Relaxed structures: P63/mmc Ti3Al(0001) on Im-3m W(110)

3 cells of Ti3Al(0001) on 12 of W(110), with [11-20] along [1-1-1]; the film is strained by +3.8% and −4.7% in the plane and +0.2% along its normal. The learned potential PET-MAD placed the film on the substrate, for up to three pairs of terminations. DFT then relaxed up to 6 Å on each side of the interface, with the rest of the substrate held and the rest of the film rigid, and the same atoms of each slab alone.

The interface (15 Al, 45 Ti and 72 W atoms), relaxed in r2SCAN+rVV10:
132
Lattice="-5.4713 0 0 2.7356 -15.4751 0 0 0 35.84" pbc="T T F"
W -1.823 -14.183 6.617
W 0.913 -14.183 6.617
W -2.735 -11.604 6.617
W 0.001 -11.604 6.617
W -3.647 -9.025 6.617
W -0.911 -9.025 6.617
W -1.823 -6.445 6.617
W 0.913 -6.445 6.617
W -2.735 -3.866 6.617
W 0.001 -3.866 6.617
W -3.647 -1.287 6.617
W -0.911 -1.287 6.617
W -0.911 -12.895 8.768
W 1.825 -12.895 8.768
W -1.823 -10.315 8.768
W 0.913 -10.315 8.768
W -2.734 -7.736 8.768
W 0.001 -7.736 8.768
W -3.646 -5.157 8.768
W -0.911 -5.157 8.768
W -4.558 -2.578 8.768
W -1.822 -2.578 8.768
W -5.47 0.001 8.768
W -2.734 0.001 8.768
W -1.824 -14.185 10.996
W 0.912 -14.185 10.996
W -2.736 -11.606 10.996
W 0 -11.606 10.996
W -3.647 -9.027 10.996
W -0.912 -9.027 10.996
W -1.824 -6.448 10.996
W 0.912 -6.448 10.996
W -2.736 -3.869 10.996
W 0 -3.869 10.996
W -3.647 -1.29 10.996
W -0.912 -1.29 10.996
W -0.912 -12.897 13.232
W 1.825 -12.898 13.228
W -1.834 -10.317 13.225
W 0.903 -10.319 13.23
W -2.744 -7.738 13.232
W -0.007 -7.737 13.228
W -3.65 -5.157 13.229
W -0.915 -5.16 13.234
W -4.554 -2.584 13.234
W -1.817 -2.581 13.235
W -5.462 -0.003 13.231
W -2.728 -0.004 13.227
W -1.81 -14.188 15.454
W 0.925 -14.188 15.464
W -2.748 -11.607 15.467
W -0.013 -11.608 15.459
W -3.674 -9.03 15.452
W -0.944 -9.034 15.46
W -1.846 -6.446 15.457
W 0.887 -6.447 15.465
W -2.73 -3.88 15.466
W 0.02 -3.873 15.466
W -3.618 -1.295 15.471
W -0.888 -1.294 15.461
W -2.672 -15.45 17.653
W 0.072 -15.468 17.703
W -0.911 -12.904 17.668
W 1.809 -12.889 17.699
W -1.867 -10.342 17.709
W 0.858 -10.325 17.667
W -2.824 -7.765 17.657
W -0.09 -7.748 17.664
W -3.659 -5.169 17.71
W -0.932 -5.167 17.703
W -1.738 -2.564 17.672
W -4.482 -2.55 17.709
Ti -1.743 -14.19 19.917
Al -0.151 -11.54 19.892
Ti -3.866 -9.032 19.92
Ti -1.139 -8.985 19.927
Al -2.362 -6.481 19.891
Ti 0.402 -6.473 19.942
Ti -2.307 -3.821 19.922
Al -0.687 -1.233 19.884
Ti 0.994 -14.117 19.987
Ti -2.877 -11.653 19.973
Ti 0.422 -3.788 19.966
Ti -3.426 -1.331 19.966
Al -3.055 -13.185 22.3
Ti -0.333 -13.02 22.28
Ti 1.106 -10.598 22.274
Ti -1.621 -10.53 22.291
Al -0.1 -7.997 22.283
Ti -2.835 -7.842 22.276
Ti -4.212 -5.396 22.34
Ti -1.435 -5.359 22.28
Al -3.164 -2.831 22.329
Ti -0.449 -2.682 22.289
Ti -4.547 -0.233 22.277
Ti -1.805 -0.226 22.318
Ti -1.639 -14.094 24.598
Ti 1.099 -14.095 24.598
Ti -3.004 -11.614 24.599
Al -0.27 -11.481 24.599
Ti -1.636 -8.937 24.598
Ti 1.097 -8.935 24.598
Ti -0.268 -6.456 24.599
Al -3.005 -6.323 24.599
Ti -4.372 -3.779 24.598
Ti -1.639 -3.777 24.598
Ti -3.004 -1.297 24.599
Al -0.27 -1.165 24.599
Al -3.005 -13.177 26.887
Ti -0.27 -13.048 26.936
Ti -1.641 -10.547 26.943
Ti 1.103 -10.548 26.945
Al -0.269 -8.018 26.887
Ti -3.006 -7.89 26.936
Ti -4.377 -5.388 26.943
Ti -1.633 -5.39 26.945
Al -3.005 -2.86 26.887
Ti -0.27 -2.731 26.936
Ti -4.369 -0.231 26.945
Ti -1.641 -0.23 26.943
Ti -1.695 -14.047 29.177
Ti 1.147 -14.045 29.168
Ti -3.008 -11.633 29.156
Ti -1.589 -8.886 29.168
Ti 1.04 -8.889 29.177
Ti -0.273 -6.475 29.156
Ti -4.324 -3.728 29.168
Ti -1.695 -3.73 29.177
Ti -3.009 -1.317 29.156
Al -0.274 -11.479 29.266
Al -3.01 -6.321 29.266
Al -0.274 -1.163 29.266

The strained slab of P63/mmc Ti3Al(0001) alone (15 Al and 45 Ti atoms), relaxed in r2SCAN+rVV10:
60
Lattice="-5.4713 0 0 2.7356 -15.4751 0 0 0 22.4" pbc="T T F"
Al -0.303 -11.49 6.535
Al -3.039 -6.331 6.535
Al -0.303 -1.173 6.535
Ti -1.689 -14.095 6.641
Ti 1.085 -14.091 6.641
Ti -3.039 -11.643 6.638
Ti -1.651 -8.933 6.641
Ti 1.047 -8.937 6.641
Ti -0.304 -6.485 6.638
Ti -4.387 -3.775 6.641
Ti -1.689 -3.778 6.641
Ti -3.039 -1.327 6.638
Ti -0.303 -13.051 8.842
Ti -3.038 -7.892 8.842
Ti -0.303 -2.734 8.842
Al -3.038 -13.21 8.904
Ti -1.676 -10.567 8.856
Ti 1.07 -10.568 8.857
Al -0.303 -8.051 8.904
Ti -4.412 -5.408 8.856
Ti -1.665 -5.409 8.857
Al -3.038 -2.893 8.904
Ti -4.401 -0.251 8.857
Ti -1.676 -0.25 8.856
Ti -1.672 -14.134 11.198
Ti 1.066 -14.136 11.198
Ti -3.037 -11.655 11.199
Al -0.303 -11.522 11.199
Ti -1.67 -8.977 11.198
Ti 1.064 -8.976 11.198
Ti -0.302 -6.496 11.199
Al -3.038 -6.363 11.199
Ti -4.405 -3.819 11.198
Ti -1.672 -3.817 11.198
Ti -3.037 -1.338 11.199
Al -0.303 -1.205 11.199
Al -3.038 -13.217 13.487
Ti -0.303 -13.088 13.536
Ti -1.674 -10.587 13.543
Ti 1.069 -10.588 13.545
Al -0.303 -8.059 13.487
Ti -3.039 -7.93 13.536
Ti -4.41 -5.429 13.543
Ti -1.666 -5.43 13.545
Al -3.038 -2.9 13.487
Ti -0.303 -2.772 13.536
Ti -4.402 -0.272 13.545
Ti -1.674 -0.27 13.543
Ti -1.729 -14.087 15.777
Ti 1.114 -14.085 15.768
Ti -3.042 -11.674 15.756
Ti -1.622 -8.927 15.768
Ti 1.007 -8.929 15.777
Ti -0.306 -6.515 15.756
Ti -4.357 -3.768 15.768
Ti -1.729 -3.771 15.777
Ti -3.042 -1.357 15.756
Al -0.307 -11.52 15.867
Al -3.043 -6.361 15.867
Al -0.307 -1.203 15.867
